Relaxed structures from a DFT study of an adlayer of atomic H on Ru(10-15)

They can include metastable forms and reference structures, such as a clean host or a free molecule. Learned potentials proposed many of the starting structures, and made any amorphous part.

A slab (H28Ru80), relaxed in rev-vdW-DF2 with the first 40 atoms held:
108
Lattice="12.5651 0 0 -1.1695 10.7792 0 0 0 22.5" pbc="T T F"
Ru 6.883 0.747 6
Ru 6.591 3.442 6
Ru 6.299 6.136 6
Ru 6.006 8.831 6
Ru 0.308 0.034 6.134
Ru 0.016 2.728 6.134
Ru -0.276 5.423 6.134
Ru -0.569 8.118 6.134
Ru 4.544 1.856 6.804
Ru 4.252 4.551 6.804
Ru 3.96 7.246 6.804
Ru 3.667 9.941 6.804
Ru 10.535 1.143 6.937
Ru 10.242 3.838 6.937
Ru 9.95 6.533 6.937
Ru 9.657 9.227 6.937
Ru 2.498 0.271 7.607
Ru 2.205 2.966 7.607
Ru 1.913 5.661 7.607
Ru 1.621 8.355 7.607
Ru 8.196 2.252 7.741
Ru 7.903 4.947 7.741
Ru 7.611 7.642 7.741
Ru 7.318 10.337 7.741
Ru 0.159 1.381 8.411
Ru -0.134 4.075 8.411
Ru -0.426 6.77 8.411
Ru -0.718 9.465 8.411
Ru 6.149 0.667 8.544
Ru 5.857 3.362 8.544
Ru 5.564 6.057 8.544
Ru 5.272 8.752 8.544
Ru 10.385 2.49 9.214
Ru 10.092 5.185 9.214
Ru 9.8 7.88 9.214
Ru 9.508 10.574 9.214
Ru 3.81 1.777 9.348
Ru 3.518 4.471 9.348
Ru 3.225 7.166 9.348
Ru 2.933 9.861 9.348
Ru 8.332 0.904 10
Ru 8.04 3.597 10.005
Ru 7.747 6.294 10.002
Ru 7.456 8.99 10.004
Ru 1.755 0.193 10.131
Ru 1.464 2.883 10.132
Ru 1.178 5.576 10.122
Ru 0.885 8.282 10.123
Ru 5.989 2.011 10.771
Ru 5.699 4.712 10.771
Ru 5.408 7.401 10.77
Ru 5.113 10.101 10.771
Ru 11.682 3.99 10.944
Ru 11.097 9.386 10.944
Ru 11.97 1.298 10.957
Ru 11.383 6.688 10.951
Ru 3.916 0.423 11.598
Ru 3.624 3.121 11.593
Ru 3.335 5.806 11.592
Ru 3.043 8.518 11.586
Ru 9.615 2.373 11.718
Ru 9.31 5.128 11.721
Ru 9.026 7.766 11.72
Ru 8.73 10.524 11.717
Ru 1.612 1.539 12.379
Ru 1.3 4.239 12.377
Ru 1.023 6.928 12.364
Ru 0.717 9.614 12.378
Ru 7.546 0.82 12.496
Ru 7.21 3.506 12.531
Ru 6.961 6.208 12.498
Ru 6.623 8.899 12.532
H 8.982 3.707 12.847
H 8.398 9.083 12.845
H 3.433 1.737 13.097
H 3.153 4.423 13.09
H 2.858 7.122 13.083
H 2.565 9.83 13.086
Ru 11.618 5.411 13.169
Ru 11.338 7.985 13.169
Ru 5.255 1.927 13.316
Ru 11.89 2.662 13.271
Ru 4.964 4.634 13.314
Ru 4.67 7.316 13.31
Ru 4.38 10.024 13.315
Ru 11.016 10.729 13.273
H 10.191 2.309 13.435
H 9.878 5.345 13.407
H 9.625 7.673 13.406
H 9.281 10.707 13.434
H 1.349 0.111 13.705
H 1.05 2.874 13.703
H 0.804 5.524 13.677
H 0.511 8.251 13.675
H 7.043 2.125 13.813
H 6.751 4.821 13.813
H 6.45 7.516 13.813
H 6.166 10.212 13.813
H 11.28 3.99 14.225
H 10.705 9.302 14.226
H 11.911 1.293 14.438
H 11.206 6.668 14.393
H 4.234 8.635 14.45
H 5.126 0.556 14.471
H 4.827 3.25 14.455
H 4.529 5.947 14.466
H 11.842 2.602 14.891
H 10.949 10.777 14.892

A slab (H32Ru80), relaxed in rev-vdW-DF2 with the first 40 atoms held:
112
Lattice="12.5651 0 0 -1.1695 10.7792 0 0 0 22.5" pbc="T T F"
Ru 6.883 0.747 6
Ru 6.591 3.442 6
Ru 6.299 6.136 6
Ru 6.006 8.831 6
Ru 0.308 0.034 6.134
Ru 0.016 2.728 6.134
Ru -0.276 5.423 6.134
Ru -0.569 8.118 6.134
Ru 4.544 1.856 6.804
Ru 4.252 4.551 6.804
Ru 3.96 7.246 6.804
Ru 3.667 9.941 6.804
Ru 10.535 1.143 6.937
Ru 10.242 3.838 6.937
Ru 9.95 6.533 6.937
Ru 9.657 9.227 6.937
Ru 2.498 0.271 7.607
Ru 2.205 2.966 7.607
Ru 1.913 5.661 7.607
Ru 1.621 8.355 7.607
Ru 8.196 2.252 7.741
Ru 7.903 4.947 7.741
Ru 7.611 7.642 7.741
Ru 7.318 10.337 7.741
Ru 0.159 1.381 8.411
Ru -0.134 4.075 8.411
Ru -0.426 6.77 8.411
Ru -0.718 9.465 8.411
Ru 6.149 0.667 8.544
Ru 5.857 3.362 8.544
Ru 5.564 6.057 8.544
Ru 5.272 8.752 8.544
Ru 10.385 2.49 9.214
Ru 10.092 5.185 9.214
Ru 9.8 7.88 9.214
Ru 9.508 10.574 9.214
Ru 3.81 1.777 9.348
Ru 3.518 4.471 9.348
Ru 3.225 7.166 9.348
Ru 2.933 9.861 9.348
Ru 8.33 0.904 10.025
Ru 8.037 3.599 10.025
Ru 7.745 6.293 10.025
Ru 7.453 8.988 10.025
Ru 1.756 0.191 10.123
Ru 1.463 2.886 10.123
Ru 1.171 5.581 10.123
Ru 0.879 8.276 10.123
Ru 5.989 2.013 10.775
Ru 5.697 4.708 10.775
Ru 5.405 7.402 10.775
Ru 5.112 10.097 10.775
Ru 11.976 1.299 10.954
Ru 11.684 3.993 10.954
Ru 11.392 6.688 10.954
Ru 11.099 9.383 10.954
Ru 3.914 0.424 11.571
Ru 3.621 3.119 11.571
Ru 3.329 5.814 11.571
Ru 3.037 8.509 11.571
Ru 9.635 2.409 11.714
Ru 9.343 5.103 11.714
Ru 9.05 7.798 11.714
Ru 8.758 10.493 11.714
Ru 1.638 1.542 12.361
Ru 1.346 4.236 12.362
Ru 1.053 6.931 12.361
Ru 0.761 9.626 12.362
Ru 7.514 0.815 12.571
Ru 7.221 3.509 12.572
Ru 6.929 6.204 12.571
Ru 6.637 8.899 12.572
H 3.393 1.733 13.14
H 8.54 2.29 13.141
H 3.1 4.427 13.14
H 8.248 4.984 13.141
H 2.808 7.122 13.139
H 7.956 7.679 13.142
H 2.515 9.816 13.14
H 7.663 10.373 13.141
Ru 11.947 2.658 13.245
Ru 11.655 5.353 13.245
Ru 11.362 8.047 13.245
Ru 11.07 10.743 13.245
Ru 5.202 1.927 13.314
Ru 4.909 4.621 13.315
Ru 4.617 7.316 13.314
Ru 4.324 10.011 13.315
H 10.248 2.47 13.419
H 9.956 5.168 13.42
H 9.663 7.86 13.419
H 9.371 10.558 13.419
H 1.386 0.149 13.704
H 1.093 2.845 13.704
H 0.802 5.538 13.704
H 0.508 8.234 13.704
H 6.837 2.101 13.931
H 6.545 4.793 13.93
H 6.253 7.49 13.93
H 5.96 10.184 13.93
H 11.826 1.282 14.366
H 11.528 3.976 14.362
H 11.24 6.672 14.366
H 10.944 9.366 14.363
H 5.095 0.551 14.472
H 4.803 3.247 14.472
H 4.512 5.941 14.472
H 4.218 8.637 14.472
H 11.835 2.642 14.865
H 11.549 5.344 14.865
H 11.251 8.033 14.865
H 10.965 10.731 14.865

A slab (H32Ru80), relaxed in rev-vdW-DF2 with the first 40 atoms held:
112
Lattice="12.5651 0 0 -1.1695 10.7792 0 0 0 22.5" pbc="T T F"
Ru 6.883 0.747 6
Ru 6.591 3.442 6
Ru 6.299 6.136 6
Ru 6.006 8.831 6
Ru 0.308 0.034 6.134
Ru 0.016 2.728 6.134
Ru -0.276 5.423 6.134
Ru -0.569 8.118 6.134
Ru 4.544 1.856 6.804
Ru 4.252 4.551 6.804
Ru 3.96 7.246 6.804
Ru 3.667 9.941 6.804
Ru 10.535 1.143 6.937
Ru 10.242 3.838 6.937
Ru 9.95 6.533 6.937
Ru 9.657 9.227 6.937
Ru 2.498 0.271 7.607
Ru 2.205 2.966 7.607
Ru 1.913 5.661 7.607
Ru 1.621 8.355 7.607
Ru 8.196 2.252 7.741
Ru 7.903 4.947 7.741
Ru 7.611 7.642 7.741
Ru 7.318 10.337 7.741
Ru 0.159 1.381 8.411
Ru -0.134 4.075 8.411
Ru -0.426 6.77 8.411
Ru -0.718 9.465 8.411
Ru 6.149 0.667 8.544
Ru 5.857 3.362 8.544
Ru 5.564 6.057 8.544
Ru 5.272 8.752 8.544
Ru 10.385 2.49 9.214
Ru 10.092 5.185 9.214
Ru 9.8 7.88 9.214
Ru 9.508 10.574 9.214
Ru 3.81 1.777 9.348
Ru 3.518 4.471 9.348
Ru 3.225 7.166 9.348
Ru 2.933 9.861 9.348
Ru 8.331 0.904 10.018
Ru 8.039 3.599 10.017
Ru 7.746 6.293 10.018
Ru 7.454 8.988 10.017
Ru 1.762 0.191 10.12
Ru 1.474 2.888 10.128
Ru 1.177 5.58 10.12
Ru 0.889 8.277 10.128
Ru 5.988 2.014 10.757
Ru 5.694 4.708 10.759
Ru 5.403 7.403 10.757
Ru 5.11 10.098 10.759
Ru 11.968 1.297 10.947
Ru 11.675 3.994 10.946
Ru 11.383 6.686 10.947
Ru 11.09 9.384 10.946
Ru 3.924 0.437 11.57
Ru 3.624 3.106 11.576
Ru 3.339 5.826 11.57
Ru 3.039 8.496 11.576
Ru 9.631 2.409 11.745
Ru 9.046 7.798 11.745
Ru 9.332 5.103 11.759
Ru 8.747 10.492 11.759
Ru 1.623 1.531 12.364
Ru 1.332 4.244 12.368
Ru 1.038 6.92 12.364
Ru 0.747 9.634 12.368
Ru 7.466 0.807 12.542
Ru 7.173 3.507 12.54
Ru 6.882 6.196 12.542
Ru 6.589 8.897 12.54
H 9.224 1.008 12.89
H 8.932 3.687 12.89
H 8.639 6.398 12.89
H 8.348 9.076 12.89
H 3.1 4.439 13.147
H 2.811 7.109 13.15
H 2.516 9.829 13.147
H 3.395 1.72 13.151
Ru 11.978 2.663 13.157
Ru 11.394 8.053 13.157
Ru 4.911 4.624 13.272
Ru 11.657 5.354 13.32
Ru 4.327 10.014 13.272
Ru 11.072 10.743 13.32
Ru 5.19 1.923 13.438
H 10.285 2.475 13.436
Ru 4.606 7.313 13.438
H 9.7 7.865 13.437
H 9.945 5.17 13.476
H 9.36 10.56 13.476
H 1.402 0.145 13.721
H 1.137 2.855 13.695
H 0.817 5.535 13.721
H 0.552 8.245 13.695
H 6.975 2.118 13.833
H 6.688 4.812 13.833
H 6.39 7.508 13.833
H 6.103 10.202 13.833
H 11.671 1.305 14.296
H 11.382 3.925 14.296
H 11.086 6.695 14.296
H 10.797 9.314 14.296
H 4.986 0.498 14.443
H 4.679 3.279 14.435
H 4.4 5.888 14.443
H 4.094 8.668 14.435
H 11.763 5.37 14.925
H 11.179 10.759 14.925
H 5.241 1.941 15.054
H 4.659 7.331 15.053

A slab (H32Ru80), relaxed in rev-vdW-DF2 with the first 40 atoms held:
112
Lattice="12.5651 0 0 -1.1695 10.7792 0 0 0 22.5" pbc="T T F"
Ru 6.883 0.747 6
Ru 6.591 3.442 6
Ru 6.299 6.136 6
Ru 6.006 8.831 6
Ru 0.308 0.034 6.134
Ru 0.016 2.728 6.134
Ru -0.276 5.423 6.134
Ru -0.569 8.118 6.134
Ru 4.544 1.856 6.804
Ru 4.252 4.551 6.804
Ru 3.96 7.246 6.804
Ru 3.667 9.941 6.804
Ru 10.535 1.143 6.937
Ru 10.242 3.838 6.937
Ru 9.95 6.533 6.937
Ru 9.657 9.227 6.937
Ru 2.498 0.271 7.607
Ru 2.205 2.966 7.607
Ru 1.913 5.661 7.607
Ru 1.621 8.355 7.607
Ru 8.196 2.252 7.741
Ru 7.903 4.947 7.741
Ru 7.611 7.642 7.741
Ru 7.318 10.337 7.741
Ru 0.159 1.381 8.411
Ru -0.134 4.075 8.411
Ru -0.426 6.77 8.411
Ru -0.718 9.465 8.411
Ru 6.149 0.667 8.544
Ru 5.857 3.362 8.544
Ru 5.564 6.057 8.544
Ru 5.272 8.752 8.544
Ru 10.385 2.49 9.214
Ru 10.092 5.185 9.214
Ru 9.8 7.88 9.214
Ru 9.508 10.574 9.214
Ru 3.81 1.777 9.348
Ru 3.518 4.471 9.348
Ru 3.225 7.166 9.348
Ru 2.933 9.861 9.348
Ru 8.329 0.905 10.02
Ru 8.033 3.599 10.023
Ru 7.744 6.29 10.019
Ru 7.456 8.99 10.013
Ru 1.761 0.193 10.121
Ru 1.482 2.889 10.135
Ru 1.177 5.58 10.122
Ru 0.882 8.276 10.125
Ru 5.983 2.016 10.758
Ru 5.69 4.704 10.76
Ru 5.406 7.401 10.754
Ru 5.112 10.101 10.754
Ru 11.974 1.296 10.949
Ru 11.679 3.995 10.949
Ru 11.379 6.685 10.946
Ru 11.086 9.384 10.945
Ru 3.928 0.43 11.569
Ru 3.639 3.121 11.573
Ru 3.344 5.811 11.569
Ru 3.024 8.508 11.571
Ru 9.031 7.793 11.748
Ru 9.615 2.411 11.755
Ru 9.336 5.098 11.76
Ru 8.756 10.497 11.754
Ru 1.639 1.532 12.373
Ru 1.346 4.246 12.374
Ru 1.032 6.921 12.364
Ru 0.736 9.632 12.364
Ru 7.447 0.803 12.547
Ru 7.154 3.501 12.548
Ru 6.862 6.205 12.545
Ru 6.603 8.896 12.534
H 9.21 1.01 12.884
H 8.912 3.696 12.894
H 8.629 6.369 12.884
H 8.359 9.091 12.893
H 2.805 7.149 13.106
H 2.521 9.789 13.107
Ru 11.978 2.664 13.155
Ru 11.387 8.052 13.155
H 3.384 1.69 13.294
H 3.078 4.469 13.301
Ru 11.659 5.354 13.319
Ru 4.617 7.372 13.288
Ru 4.335 9.958 13.289
Ru 11.074 10.745 13.318
Ru 5.145 1.894 13.419
H 10.282 2.482 13.441
Ru 4.842 4.643 13.42
H 9.692 7.861 13.436
H 9.946 5.162 13.475
H 9.362 10.567 13.472
H 1.404 0.142 13.721
H 1.137 2.85 13.695
H 0.816 5.552 13.721
H 0.543 8.239 13.697
H 6.94 2.125 13.831
H 6.645 4.801 13.825
H 6.415 7.504 13.825
H 6.119 10.214 13.825
H 11.682 1.309 14.3
H 11.398 3.925 14.302
H 11.072 6.692 14.29
H 10.79 9.315 14.291
H 5.012 0.471 14.434
H 4.41 6.003 14.434
H 4.719 3.239 14.503
H 4.191 8.634 14.505
H 11.77 5.37 14.923
H 11.181 10.757 14.923
H 4.985 1.905 15.035
H 4.705 4.599 15.037
